Relaxed surfaces of Ga4Sb3As (P-43m)

Miller indices refer to the conventional cell with roughly a = 6.1 Å. A slab's termination, or an adsorbate's site, needn't be the most stable one. Unless it was free, the lattice is the bulk crystal's, which may come from another functional.

A (111) slab (3 As, 12 Ga and 9 Sb atoms), relaxed in r2SCAN+rVV10 with the first 12 atoms held:
24
Lattice="8.4751 0 0 4.2376 7.3397 0 0 0 24.5355" pbc="T T F"
Ga 4.238 2.447 10.476
Ga 8.475 2.359 10.6
Ga 6.28 6.16 10.6
Ga 10.67 6.16 10.6
As 0 0 11.434
Sb 4.238 0 11.434
Sb 2.119 3.67 11.434
Sb 6.356 3.67 11.434
Ga 0 0 13.935
Ga 6.433 3.714 14.06
Ga 10.518 3.714 14.06
Ga 8.475 7.252 14.06
Ga 2.059 1.178 7.81
Ga 6.416 1.178 7.81
Ga 4.238 4.956 7.808
Sb 8.475 2.778 7.89
Sb 6.655 5.925 7.904
Sb 10.295 5.925 7.904
As 4.238 2.434 7.976
As 8.475 4.883 14.882
Sb 2.11 1.15 15.14
Sb 6.365 1.15 15.14
Sb 4.238 4.88 15.185
Ga 8.475 6.869 16.843

A (111) slab (3 As, 12 Ga and 9 Sb atoms), relaxed in r2SCAN+rVV10 with the first 12 atoms held:
24
Lattice="8.4751 0 0 4.2376 7.3397 0 0 0 24.5355" pbc="T T F"
Ga 4.238 2.447 10.476
Ga 8.475 2.359 10.6
Ga 6.28 6.16 10.6
Ga 10.67 6.16 10.6
As 0 0 11.434
Sb 4.238 0 11.434
Sb 2.119 3.67 11.434
Sb 6.356 3.67 11.434
Ga 0 0 13.935
Ga 6.433 3.714 14.06
Ga 10.518 3.714 14.06
Ga 8.475 7.252 14.06
Ga 2.049 1.189 7.826
Ga 6.426 1.189 7.826
Ga 4.238 4.965 7.834
Sb 8.475 2.809 7.893
Sb 6.666 5.938 7.91
Sb 10.284 5.938 7.91
As 4.238 2.445 7.983
As 8.475 4.902 14.883
Sb 2.109 1.182 15.079
Sb 6.366 1.182 15.079
Sb 4.238 4.912 15.086
Ga 8.475 6.983 16.772

A (210) slab (4 As, 16 Ga and 12 Sb atoms), relaxed in r2SCAN+rVV10 with the first 13 atoms held:
32
Lattice="5.9928 0 0 0 13.4004 0 0 0 25.598" pbc="T T F"
Ga 1.444 10.074 11.016
Ga 4.549 3.422 11.112
As 0 5.36 11.758
Sb 2.996 12.06 11.758
Ga 4.549 7.298 12.404
Ga 1.444 0.646 12.5
Sb 2.996 2.68 13.098
Sb 0 9.38 13.098
Ga 1.444 4.714 13.696
Ga 4.549 11.463 13.792
As 0 0 14.438
Sb 2.996 6.7 14.438
Ga 4.549 1.938 15.084
Sb 3.263 13.374 7.409
Ga 1.514 11.755 8.222
Ga 2.052 1.899 8.821
Sb 3.244 4.207 8.806
Ga 5.497 7.57 9.053
As 5.819 10.438 9.111
Ga 4.539 12.601 9.695
Ga 1.58 5.881 9.976
Sb 0.03 1.319 10.348
Sb 3.055 8.039 10.26
Ga 1.416 8.645 15.192
Sb 2.824 10.75 15.706
Sb 0.247 3.893 15.911
Ga 5.037 6.227 16.045
Ga 1.442 12.908 16.447
As 0.125 8.094 17.206
Ga 4.92 10.243 17.159
Sb 3.433 1.058 17.34
Sb 5.488 12.55 18.266

A (310) slab (12 As, 48 Ga and 36 Sb atoms), relaxed in r2SCAN+rVV10:
96
Lattice="11.9857 0 0 0 18.951 0 0 0 25.7869" pbc="T T F"
Sb 11.418 3.263 7.2
As 11.534 12.742 7.342
Sb 9.641 10.836 7.745
Sb 3.116 1.209 7.844
Sb 3.055 10.51 7.785
Sb 9.327 1.328 7.851
Ga 2.233 17.756 8.133
Ga 2.088 8.149 8.171
Ga 10.843 5.353 8.631
Ga 10.825 14.639 8.608
Ga 3.933 6.574 8.749
Ga 3.973 16.11 8.741
Sb 6.292 17.255 8.803
As 6.027 7.733 8.931
Ga 1.335 12.11 8.984
Sb 11.855 17.023 9.038
Ga 1.232 2.595 9.084
As 11.933 7.495 9.204
Ga 8.035 11.995 9.435
Ga 7.79 2.64 9.496
Ga 4.623 0.159 9.803
Ga 4.499 9.487 9.816
Ga 10.511 9.502 9.932
Ga 10.424 0.166 10.003
Sb 2.848 4.557 10.013
Sb 2.84 14.113 10.015
Sb 8.799 4.921 10.175
Sb 8.856 14.304 10.245
Ga 7.187 6.901 10.913
Sb 5.989 11.373 10.945
As 5.972 1.919 10.976
Ga 1.432 6.576 11.045
Ga 7.229 16.251 11.034
As 11.928 1.846 11.058
Sb 0.001 11.339 11.117
Ga 1.298 15.993 11.088
Sb 2.978 17.998 11.731
Ga 4.469 3.705 11.916
Ga 10.458 3.688 11.933
Sb 2.989 8.564 11.868
Sb 8.95 8.615 11.892
Ga 4.499 13.351 11.919
Sb 8.986 18.025 11.928
Ga 10.473 13.285 12.108
Ga 1.431 0.91 12.799
Ga 7.446 1.023 12.773
Sb 5.892 5.719 12.844
As 5.898 15.19 12.827
Sb 11.884 5.651 12.943
Ga 1.453 10.347 13.014
Ga 7.423 10.461 12.988
As 11.89 15.132 12.96
Ga 4.48 17.037 13.679
Sb 2.957 2.755 13.895
Sb 8.982 2.807 13.919
Ga 4.466 7.682 13.854
Ga 10.462 7.666 13.871
Sb 2.993 12.297 13.859
Ga 10.492 16.97 13.868
Sb 8.97 12.324 14.056
Sb 5.994 0.032 14.67
Ga 7.425 4.794 14.742
As 5.935 9.525 14.729
Ga 7.29 14.328 14.699
As 11.965 9.452 14.811
Ga 1.236 14.071 14.753
Sb 11.981 18.949 14.842
Ga 1.194 4.469 14.874
Sb 2.864 16.017 15.542
Sb 2.806 6.449 15.612
Sb 8.841 6.814 15.774
Ga 4.431 11.205 15.784
Sb 8.832 16.208 15.772
Ga 4.518 1.868 15.855
Ga 10.492 1.883 15.971
Ga 10.616 11.211 15.983
Ga 1.797 8.73 16.291
Ga 2.042 18.327 16.352
As 5.941 3.875 16.583
Ga 7.224 8.775 16.703
Sb 5.862 13.299 16.749
Ga 7.328 18.212 16.803
As 0.034 3.638 16.856
Ga 9.926 4.797 17.038
Sb 0.299 13.067 16.984
Ga 9.966 14.211 17.046
Ga 4.85 6.018 17.156
Ga 4.832 15.683 17.179
Ga 8.081 3.222 17.616
Ga 8.226 12.566 17.653
Sb 3.335 10.043 17.935
Sb 9.108 10.161 17.943
Sb 3.648 0.534 18.042
Sb 9.047 0.861 18.002
As 5.542 17.58 18.445
Sb 5.425 8.108 18.587

A (110) slab (6 As, 24 Ga and 18 Sb atoms), relaxed in r2SCAN+rVV10:
48
Lattice="8.4751 0 0 0 11.9857 0 0 0 27.1451" pbc="T T F"
Sb 2.216 8.883 6.918
Sb 6.259 8.883 6.918
Ga 0 9.94 7.678
Ga 4.238 10.208 7.825
Sb 0 5.849 8.983
As 4.238 5.982 9.1
Ga 2.184 7.36 9.185
Ga 6.291 7.36 9.185
Sb 0 0.05 9.281
As 4.238 0.05 9.481
Ga 2.194 1.335 9.842
Ga 6.281 1.335 9.842
Ga 4.238 4.828 11.222
Sb 2.079 9.016 11.334
Sb 6.396 9.016 11.334
Ga 0 4.848 11.375
Sb 2.121 3.258 11.543
Sb 6.354 3.258 11.543
Ga 4.238 10.49 11.544
Ga 0 10.612 11.623
Sb 4.238 6.105 13.535
Ga 2.039 7.566 13.531
Ga 6.436 7.566 13.531
As 0 0.137 13.594
Sb 4.238 0.112 13.61
Ga 2.039 1.573 13.614
Ga 6.436 1.573 13.614
As 0 6.13 13.551
Ga 0 4.619 15.522
Ga 4.238 4.497 15.601
Sb 2.121 9.251 15.602
Sb 6.354 9.251 15.602
Sb 2.079 3.024 15.811
Sb 6.396 3.024 15.811
Ga 0 10.841 15.771
Ga 4.238 10.821 15.923
Ga 2.194 7.328 17.303
Ga 6.281 7.328 17.303
As 4.238 6.042 17.664
Sb 0 6.043 17.864
Ga 2.184 1.367 17.96
Ga 6.291 1.367 17.96
As 4.238 11.975 18.045
Sb 0 11.842 18.162
Ga 4.238 4.215 19.32
Ga 0 3.947 19.467
Sb 2.216 2.89 20.227
Sb 6.259 2.89 20.227
